Relaxed structures from a DFT study of a Ge dangling bond (backed by two Ge and one O) near the interface of HfO2 on Ge(001)

They can include metastable forms and reference structures, such as a clean host or a free molecule. Learned potentials proposed many of the starting structures, and made any amorphous part.

A reaction's end (Ge88H5Hf37O86, charge +1), relaxed in r2SCAN:
216
Lattice="11.3521 0 0 0 11.3521 0 -0.0988 -0.4446 27.7928" pbc="T T T"
Ge 0.434 2.486 0.489
Ge 8.154 5.495 0.53
Ge 5.914 7.97 0.489
Ge 10.975 8.806 0.521
Ge 8.735 0.006 0.637
Ge 2.758 0.099 0.59
Ge 5.146 3.218 0.658
Ge 3.336 4.979 0.686
Ge 9.808 6.946 1.706
Ge 7.11 9.8 1.72
Ge 4.25 6.893 1.917
Ge 1.391 9.894 1.889
Ge 4.256 1.387 1.983
Ge 10.118 1.401 2.013
Ge 1.517 4.077 2.004
Ge 6.959 4.067 2.05
Ge 11.329 5.582 3.188
Ge 2.807 8.385 3.242
Ge 5.701 11.213 3.226
Ge 8.51 8.444 3.257
Ge 8.53 2.724 3.352
Ge 2.825 2.666 3.495
Ge 5.666 5.588 3.451
Ge 0.003 11.236 3.451
Ge 7.113 1.246 4.71
Ge 9.934 4.196 4.726
Ge 1.389 6.969 4.67
Ge 4.259 9.821 4.681
Ge 4.255 4.134 4.825
Ge 7.114 7.02 4.77
Ge 9.91 9.789 4.769
Ge 1.444 1.268 4.888
Ge 2.803 5.575 6.141
Ge 0 8.365 6.141
Ge -0.023 2.749 6.185
Ge 5.708 2.691 6.153
Ge 8.529 5.604 6.176
Ge 5.669 8.435 6.157
Ge 2.885 11.195 6.216
Ge 8.5 11.228 6.174
Ge 4.306 1.298 7.61
Ge 9.906 1.312 7.59
Ge 7.105 4.139 7.563
Ge 1.429 4.168 7.594
Ge 4.222 6.989 7.558
Ge 9.95 6.992 7.617
Ge 1.413 9.773 7.574
Ge 7.096 9.829 7.602
Ge -0.007 -0.136 8.968
Ge 5.703 -0.115 9.037
Ge 2.865 2.743 8.993
Ge 8.52 2.762 9.012
Ge 0.008 5.567 9.022
Ge 5.647 5.557 8.954
Ge 2.806 8.374 9.014
Ge 8.537 8.438 9.024
Ge 1.415 1.295 10.342
Ge 7.076 6.984 10.343
Ge 7.123 1.331 10.427
Ge 9.977 4.143 10.441
Ge 4.234 9.803 10.386
Ge 4.251 4.18 10.452
Ge 1.374 6.998 10.481
Ge 9.961 9.852 10.494
Ge 2.812 -0.105 11.759
Ge 0.043 2.659 11.826
Ge 5.694 2.735 11.835
Ge 8.541 5.641 11.759
Ge 5.634 8.355 11.767
Ge 8.587 0.001 11.887
Ge 2.751 5.546 11.884
Ge 0.01 8.432 11.98
Ge 7.295 4.067 13.146
Ge 7.055 9.888 13.069
Ge 4.168 1.345 13.176
Ge 4.196 6.955 13.244
Ge 1.329 4.124 13.312
Ge 1.488 9.906 13.339
Ge 10.049 1.326 13.424
Ge 9.901 6.974 13.364
Ge 5.902 5.619 14.303
Ge 5.515 -0.197 14.441
Ge 8.191 8.341 14.542
Ge 9.13 3.269 14.627
Ge 10.823 5.074 14.561
Ge 3.188 8.719 14.636
Ge 2.625 2.531 14.685
O 6.759 7.208 14.693
Ge 0.27 0.067 14.903
O 4.381 9.99 15.234
O 1.477 1.331 15.52
H 6.328 0.461 15.569
O 5.846 5.183 16.016
H 11.275 5.324 15.989
O 3.517 2.845 16.133
O 2.565 8.462 16.229
O 7.979 8.805 16.242
O 8.725 2.993 16.337
O 10.869 10.793 16.33
O 2.991 5.638 16.368
O 8.449 5.927 16.66
Hf 6.55 7.11 16.852
O -0.011 7.916 17.016
O 4.93 8.061 17.186
O 4.297 0.542 17.333
Hf 1.811 6.907 17.432
O 8.051 0.499 17.469
O 5.756 3.025 17.502
Hf 7.471 4.176 17.462
O 2.055 10.653 17.535
Hf 3.955 4.398 17.561
Hf 3.995 9.808 17.569
Hf 2.397 1.316 17.716
O 0.235 5.65 17.912
Hf 6.178 1.1 17.959
Hf 0.224 9.717 18.036
O 2.165 3.338 18.114
Hf 8.143 9.827 18.136
Hf 9.803 6.726 18.177
O 6.078 10.277 18.176
O 5.806 5.622 18.36
Hf 9.7 1.566 18.472
O 7.578 7.707 18.514
O 0.468 1.216 18.57
O 9.828 8.631 18.825
O 9.833 10.913 18.831
O 10.431 3.488 18.949
O 2.767 5.681 18.906
O 1.849 8.336 18.897
O 8.003 2.708 18.971
O 8.293 5.25 18.961
Hf 0.87 4.287 19.3
O 3.932 9.895 19.584
O 2.852 1.125 19.756
O 5.726 0.97 19.859
O 4.218 3.764 19.861
Hf 6.758 6.441 19.924
O 0.57 10.229 20.056
O 7.723 10.203 20.108
O 10.216 6.139 20.157
Hf 9.04 4.015 20.453
O 5.936 8.167 20.5
Hf 0.957 0.879 20.646
O 10.035 1.422 20.58
Hf 5.731 10.249 20.589
O 1.237 2.895 20.835
Hf 2.394 9.114 20.751
Hf 4.399 2.087 20.889
Hf 3.382 5.438 20.855
Hf 9.558 10.395 20.93
O 1.221 5.469 21.038
O 7.827 5.429 21.327
O 3.315 7.367 21.34
O 5.344 5.792 21.468
O 9.48 8.57 21.825
O 10.439 3.942 21.9
Hf 10.963 6.761 21.91
O 4.145 9.562 22.047
O 1.984 10.856 22.02
O 8.049 3.021 22.077
O 0.852 8.353 22.124
O 5.397 0.346 22.218
O 10.89 -0.086 22.319
O 8.356 0.147 22.343
Hf 5.141 7.774 22.384
O 3.206 1.763 22.49
O 5.325 3.167 22.474
Hf 0.996 3.919 22.644
O 3.026 4.414 22.551
Hf 9.674 1.847 22.692
O 6.715 9.27 22.679
Hf 6.755 4.513 22.76
Hf 3.632 -0.115 23.305
O 9.538 6.516 23.347
O 0.342 2.069 23.393
O 6.772 6.714 23.352
Hf 0.597 9.926 23.442
O 0.605 5.732 23.584
Hf 8.343 8.279 23.59
Hf 6.796 -0.108 23.725
Hf 3.865 3.215 23.97
O 4.646 7.539 24.331
O 10.154 9.235 24.28
O 2.436 9.835 24.344
O 9.623 3.493 24.44
O 9.214 1.053 24.587
O 5.005 10.472 24.623
O 6.663 1.715 24.713
O 1.869 3.71 24.669
O 7.434 4.559 24.726
H 0.295 8.072 24.745
O 4.922 4.749 24.754
O 3.094 1.403 24.925
H 1.022 8.117 24.941
O 7.872 9.937 24.907
Hf 9.44 5.473 25.048
O 0.251 -0.12 25.131
Hf 1.129 1.748 25.23
Hf 6.113 6.345 25.272
Hf 8.218 2.596 25.548
Hf 1.49 5.74 25.498
O 8.137 7.037 25.45
Hf 9.631 10.714 25.547
Hf 3.774 8.921 25.582
O 2.456 7.408 25.912
O 11.025 5.929 26.221
O 5.36 7.885 26.638
O 11.211 2.498 26.67
O 2.504 4.764 26.944
O 8.48 0.568 26.988
H 5.51 2.363 27.041
O 8.664 4.138 26.962
O 3.493 10.004 27.266
O 1.588 0.884 27.588
O 6.706 6.045 27.613
O 9.875 9.694 27.552

A reaction's end (Ge88H5Hf37O86, charge +1), relaxed in HSE06:
216
Lattice="11.3521 0 0 0 11.3521 0 -0.0988 -0.4446 27.7928" pbc="T T T"
Ge 0.402 2.479 0.487
Ge 8.159 5.525 0.518
Ge 5.892 7.977 0.497
Ge 10.988 8.829 0.51
Ge 2.698 0.067 0.6
Ge 8.738 0.023 0.662
Ge 5.121 3.255 0.674
Ge 3.334 5.048 0.687
Ge 9.785 7.026 1.723
Ge 7.087 9.82 1.729
Ge 1.315 9.917 1.946
Ge 4.22 1.39 1.953
Ge 10.1 1.428 2.049
Ge 1.485 4.118 1.957
Ge 4.244 6.923 1.968
Ge 6.949 4.113 2.052
Ge 11.295 5.62 3.171
Ge 5.674 11.236 3.22
Ge 2.78 8.425 3.264
Ge 8.467 8.435 3.276
Ge 8.514 2.765 3.362
Ge 2.792 2.694 3.458
Ge 5.662 5.615 3.481
Ge 0.01 11.275 3.493
Ge 7.093 1.272 4.702
Ge 9.921 4.242 4.727
Ge 1.365 6.985 4.671
Ge 4.232 9.854 4.689
Ge 4.227 4.147 4.811
Ge 7.088 7.067 4.801
Ge 9.88 9.814 4.764
Ge 1.413 1.327 4.902
Ge 5.686 2.709 6.144
Ge 2.782 5.591 6.138
Ge 11.327 8.39 6.134
Ge 11.311 2.798 6.196
Ge 8.513 5.638 6.184
Ge 5.633 8.463 6.173
Ge 2.863 11.238 6.216
Ge 8.479 11.248 6.165
Ge 4.289 1.325 7.612
Ge 9.884 1.34 7.579
Ge 1.406 4.201 7.604
Ge 7.085 4.162 7.553
Ge 4.194 7.014 7.557
Ge 9.934 7.022 7.622
Ge 1.393 9.801 7.564
Ge 7.074 9.859 7.601
Ge 5.626 5.577 8.944
Ge -0.03 -0.112 8.955
Ge 5.688 -0.092 9.037
Ge 2.846 2.767 8.99
Ge 8.499 2.781 9.004
Ge -0.005 5.6 9.028
Ge 2.782 8.397 9.009
Ge 8.518 8.469 9.019
Ge 1.398 1.312 10.331
Ge 7.058 7.005 10.328
Ge 7.108 1.352 10.425
Ge 4.232 4.202 10.446
Ge 9.96 4.162 10.432
Ge 4.222 9.821 10.38
Ge 1.359 7.024 10.486
Ge 9.944 9.876 10.487
Ge 2.796 -0.091 11.744
Ge 8.526 5.665 11.738
Ge 0.027 2.673 11.813
Ge 5.675 2.754 11.822
Ge 5.622 8.37 11.759
Ge 8.574 0.021 11.884
Ge 2.739 5.565 11.882
Ge -0.008 8.458 11.97
Ge 7.279 4.088 13.118
Ge 7.045 9.898 13.064
Ge 4.156 1.357 13.161
Ge 4.191 6.969 13.242
Ge 1.319 4.13 13.302
Ge 9.886 6.995 13.342
Ge 1.478 9.918 13.327
Ge 10.04 1.341 13.417
Ge 5.903 5.636 14.298
Ge 5.493 -0.195 14.426
Ge 10.802 5.086 14.529
Ge 8.186 8.355 14.538
Ge 9.104 3.287 14.594
Ge 3.171 8.725 14.631
Ge 2.616 2.532 14.672
O 6.768 7.212 14.698
Ge 0.268 0.072 14.885
O 4.362 9.994 15.222
O 1.481 1.325 15.508
H 6.312 0.462 15.554
O 5.853 5.192 16.009
H 11.249 5.347 15.954
O 3.503 2.836 16.127
O 2.569 8.45 16.233
O 7.996 8.802 16.247
O 8.676 3.017 16.293
O 10.901 10.757 16.307
O 2.985 5.629 16.368
O 8.451 5.935 16.682
Hf 6.569 7.108 16.846
O -0.018 7.899 17.034
O 4.956 8.075 17.176
O 4.309 0.525 17.32
Hf 1.808 6.895 17.43
O 8.055 0.496 17.494
O 5.76 3.022 17.508
Hf 7.472 4.179 17.462
Hf 3.959 4.396 17.547
Hf 3.999 9.801 17.55
O 2.065 10.645 17.548
Hf 2.407 1.311 17.679
Hf 6.182 1.097 17.947
O 0.235 5.639 17.927
Hf 0.23 9.703 18.025
O 2.191 3.325 18.116
Hf 8.153 9.814 18.147
Hf 9.807 6.719 18.195
O 6.091 10.276 18.224
O 5.819 5.622 18.355
Hf 9.708 1.552 18.51
O 7.584 7.708 18.521
O 0.485 1.211 18.558
O 9.851 10.89 18.801
O 2.779 5.672 18.899
O 1.843 8.323 18.897
O 9.84 8.618 18.866
O 8.027 2.72 18.975
O 10.443 3.466 18.976
O 8.299 5.256 18.968
Hf 0.887 4.268 19.283
O 3.94 9.87 19.569
O 2.874 1.129 19.73
O 5.737 0.973 19.851
O 4.233 3.773 19.868
Hf 6.762 6.436 19.922
O 0.546 10.209 20.066
O 7.762 10.183 20.129
O 10.221 6.116 20.189
Hf 9.05 4.034 20.459
O 5.96 8.162 20.525
Hf 5.745 10.236 20.543
Hf 0.993 0.858 20.612
O 10.074 1.341 20.588
Hf 2.412 9.091 20.736
O 1.243 2.869 20.824
Hf 4.416 2.093 20.866
Hf 3.387 5.435 20.852
Hf 9.618 10.375 20.915
O 1.235 5.431 21.014
O 7.83 5.443 21.331
O 3.342 7.361 21.334
O 5.354 5.786 21.475
O 10.446 3.887 21.919
Hf 10.976 6.752 21.933
O 9.557 8.57 21.915
O 8.058 3.022 22.04
O 4.184 9.557 22.03
O 2.022 10.842 21.972
O 0.905 8.323 22.133
O 5.446 0.317 22.217
O 8.387 0.154 22.336
O 10.906 -0.137 22.358
Hf 5.159 7.767 22.398
O 3.219 1.749 22.454
O 5.339 3.141 22.49
O 3.032 4.389 22.543
Hf 1.007 3.877 22.608
Hf 9.679 1.842 22.725
O 6.754 9.222 22.741
Hf 6.768 4.498 22.752
Hf 3.654 -0.109 23.244
O 0.355 2.054 23.412
O 9.547 6.426 23.364
O 6.751 6.716 23.382
Hf 0.619 9.89 23.43
O 0.666 5.722 23.513
Hf 8.393 8.196 23.641
Hf 6.882 -0.165 23.674
Hf 3.872 3.202 23.956
O 4.561 7.497 24.344
O 2.476 9.865 24.297
O 9.522 3.391 24.428
O 10.375 9.046 24.451
O 9.314 0.954 24.608
O 5.028 10.458 24.634
O 6.754 1.614 24.738
O 1.869 3.688 24.689
O 7.367 4.577 24.71
O 4.87 4.73 24.78
O 3.116 1.398 24.89
O 8.005 9.888 24.865
O 0.317 -0.165 25.141
Hf 9.34 5.363 25.063
Hf 1.139 1.695 25.243
Hf 6.079 6.302 25.287
Hf 1.445 5.629 25.416
O 8.13 7 25.461
Hf 3.881 9.042 25.516
Hf 9.735 10.611 25.591
Hf 8.284 2.393 25.651
O 2.144 7.592 25.702
O 11.031 5.668 26.13
H 1.441 8.115 26.101
O 11.186 2.448 26.649
O 5.277 7.861 26.648
O 8.615 4.124 26.94
O 2.619 5.059 26.935
O 8.512 0.575 26.982
H 0.045 7.891 26.956
H 5.493 2.419 27.052
O 3.35 9.958 27.215
O 1.567 0.886 27.594
O 6.692 6.068 27.607
O 9.837 9.766 27.603

A reaction's end (Ge88H5Hf37O86, charge +1), relaxed in HSE06:
216
Lattice="11.3521 0 0 0 11.3521 0 -0.0988 -0.4446 27.7928" pbc="T T T"
Ge 10.91 8.234 0.133
Ge 5.885 7.828 0.497
Ge 0.441 2.287 0.57
Ge 8.009 5.312 0.629
Ge 8.872 10.88 0.61
Ge 2.685 11.217 0.638
Ge 5.02 3.053 0.659
Ge 3.263 4.879 0.786
Ge 9.744 6.72 1.742
Ge 1.281 9.516 1.719
Ge 7.113 9.581 1.767
Ge 10.092 1.119 1.977
Ge 4.187 1.199 2.003
Ge 4.276 6.722 1.996
Ge 1.486 3.888 2.082
Ge 6.814 3.872 2.108
Ge 11.287 5.402 3.218
Ge 2.776 8.226 3.222
Ge 5.7 11.057 3.217
Ge 8.504 2.516 3.29
Ge 8.486 8.207 3.289
Ge 0.052 10.969 3.369
Ge 5.634 5.413 3.549
Ge 2.821 2.496 3.551
Ge 7.098 1.093 4.709
Ge 9.893 4 4.708
Ge 1.368 6.813 4.669
Ge 9.901 9.623 4.741
Ge 4.234 9.665 4.66
Ge 7.102 6.857 4.821
Ge 1.403 1.056 4.862
Ge 4.209 3.977 4.894
Ge -0.014 8.223 6.133
Ge 5.706 2.541 6.167
Ge 11.313 2.569 6.16
Ge 2.76 5.438 6.173
Ge 8.527 5.432 6.187
Ge 5.642 8.29 6.16
Ge 2.883 11.049 6.209
Ge 8.499 11.068 6.151
Ge 4.287 1.163 7.611
Ge 9.883 1.17 7.58
Ge 1.384 4.018 7.592
Ge 7.09 4.003 7.571
Ge 4.195 6.867 7.565
Ge 9.939 6.855 7.612
Ge 1.4 9.641 7.562
Ge 7.079 9.698 7.593
Ge 5.637 5.44 8.946
Ge 2.855 2.626 8.989
Ge 8.516 2.638 9.003
Ge -0.003 5.446 9.023
Ge 2.792 8.265 9.013
Ge 8.525 8.313 9.017
Ge -0.014 11.096 8.952
Ge 5.704 11.122 9.032
Ge 1.394 1.191 10.332
Ge 7.057 6.869 10.343
Ge 7.112 1.236 10.423
Ge 9.952 4.041 10.435
Ge 4.242 4.082 10.447
Ge 4.223 9.707 10.375
Ge 1.361 6.897 10.47
Ge 9.951 9.747 10.479
Ge 2.812 -0.184 11.743
Ge 0.027 2.575 11.807
Ge 5.705 2.66 11.834
Ge 8.533 5.54 11.765
Ge 5.62 8.263 11.751
Ge 8.591 -0.08 11.866
Ge 2.754 5.47 11.871
Ge 0.005 8.344 11.964
Ge 7.046 9.812 13.024
Ge 4.17 1.279 13.157
Ge 7.289 3.99 13.189
Ge 4.178 6.893 13.249
Ge 1.322 4.053 13.274
Ge 9.893 6.9 13.348
Ge 1.486 9.83 13.312
Ge 10.034 1.267 13.412
Ge 5.904 5.585 14.305
Ge 5.517 11.083 14.4
Ge 10.839 5.013 14.546
Ge 8.188 8.293 14.506
Ge 2.636 2.496 14.646
Ge 3.177 8.673 14.643
Ge 9.151 3.21 14.667
O 6.747 7.182 14.678
Ge 0.288 0.029 14.837
O 4.374 9.945 15.209
H 6.347 0.385 15.52
O 1.483 1.3 15.468
O 5.842 5.199 16.028
H -0.058 5.278 15.971
O 3.428 2.868 16.149
O 7.977 8.8 16.199
O 2.551 8.489 16.25
O 10.893 10.772 16.268
O 8.815 3.001 16.424
O 2.981 5.688 16.424
O 8.42 5.938 16.652
Hf 6.533 7.14 16.828
O -0.026 7.94 17.012
O 4.926 8.091 17.2
O 4.272 0.567 17.257
O 8.009 0.561 17.389
O 5.744 3.064 17.496
Hf 7.467 4.227 17.457
Hf 1.779 6.949 17.463
Hf 3.981 9.843 17.538
O 2.047 10.714 17.547
Hf 2.376 1.384 17.626
Hf 3.927 4.431 17.589
Hf 6.132 1.12 17.886
O 0.205 5.695 17.943
Hf 0.212 9.771 17.993
O 2.147 3.398 18.143
Hf 9.776 6.811 18.14
Hf 8.136 9.898 18.059
O 6.071 10.318 18.133
Hf 9.675 1.676 18.352
O 5.812 5.66 18.358
O 0.46 1.334 18.512
O 7.598 7.733 18.48
O 9.804 8.748 18.749
O 9.828 11.031 18.703
O 1.804 8.407 18.908
O 7.993 2.739 18.992
O 10.414 3.56 18.993
O 8.307 5.27 18.963
O 2.697 5.734 18.961
Hf 0.858 4.348 19.331
O 3.949 9.955 19.553
O 2.851 1.226 19.696
O 5.709 1.024 19.794
O 4.192 3.868 19.852
Hf 6.762 6.489 19.896
O 0.495 10.335 20.034
O 7.758 10.311 20.034
O 10.174 6.374 20.122
O 10.015 1.47 20.517
Hf 8.973 3.981 20.461
O 5.956 8.232 20.453
Hf 0.992 0.995 20.556
Hf 5.77 10.318 20.551
Hf 2.408 9.219 20.725
Hf 4.409 2.163 20.829
Hf 9.613 10.566 20.801
O 1.221 2.996 20.904
Hf 3.361 5.529 20.884
O 1.131 5.584 21.124
O 7.761 5.394 21.28
O 3.315 7.466 21.32
O 5.317 5.892 21.455
Hf 10.934 6.991 21.809
O 9.564 8.771 21.76
O 10.392 3.934 21.904
O 2.015 10.98 21.944
O 4.155 9.666 22.013
O 0.918 8.478 22.129
O 5.412 0.468 22.161
O 10.931 0.051 22.286
O 8.398 0.252 22.303
O 8.072 3.075 22.258
Hf 5.157 7.881 22.332
O 5.302 3.282 22.373
O 3.244 1.88 22.458
O 6.708 9.426 22.548
Hf 9.747 1.853 22.637
O 2.943 4.547 22.586
Hf 0.901 4.08 22.726
Hf 6.71 4.616 22.786
O 9.43 6.66 23.097
Hf 3.648 0 23.252
O 6.823 6.871 23.252
O 0.353 2.226 23.448
Hf 8.342 8.467 23.439
Hf 0.625 10.061 23.417
Hf 6.817 0.111 23.659
O 0.327 5.854 23.829
Hf 3.878 3.324 23.902
O 4.795 7.704 24.313
O 10.316 9.224 24.292
O 2.469 9.986 24.309
O 5.143 4.85 24.531
O 9.265 1.26 24.609
O 5.039 10.608 24.577
O 6.688 1.899 24.651
O 1.92 3.898 24.735
O 7.659 4.811 24.674
O 7.952 10.099 24.697
O 9.934 3.884 24.756
O 3.116 1.558 24.886
Hf 9.643 5.839 24.85
O 0.262 0.036 25.068
Hf 6.244 6.505 25.225
Hf 1.151 1.876 25.26
O 8.205 7.274 25.328
Hf 8.277 2.925 25.399
Hf 3.861 9.064 25.507
Hf 9.659 10.791 25.488
Hf 1.515 5.896 25.607
O 2.471 7.512 25.58
H 1.127 8.917 26.318
O 11.062 6.655 26.454
H 0.806 9.569 26.495
O 5.319 7.83 26.661
O 0.021 2.538 26.797
O 8.57 0.156 27.041
H 5.409 2.245 27.043
O 2.397 5.071 27.148
O 8.391 3.726 27.195
O 3.55 9.963 27.249
O 9.87 9.281 27.39
O 6.776 6.004 27.54
O 1.556 0.685 27.648
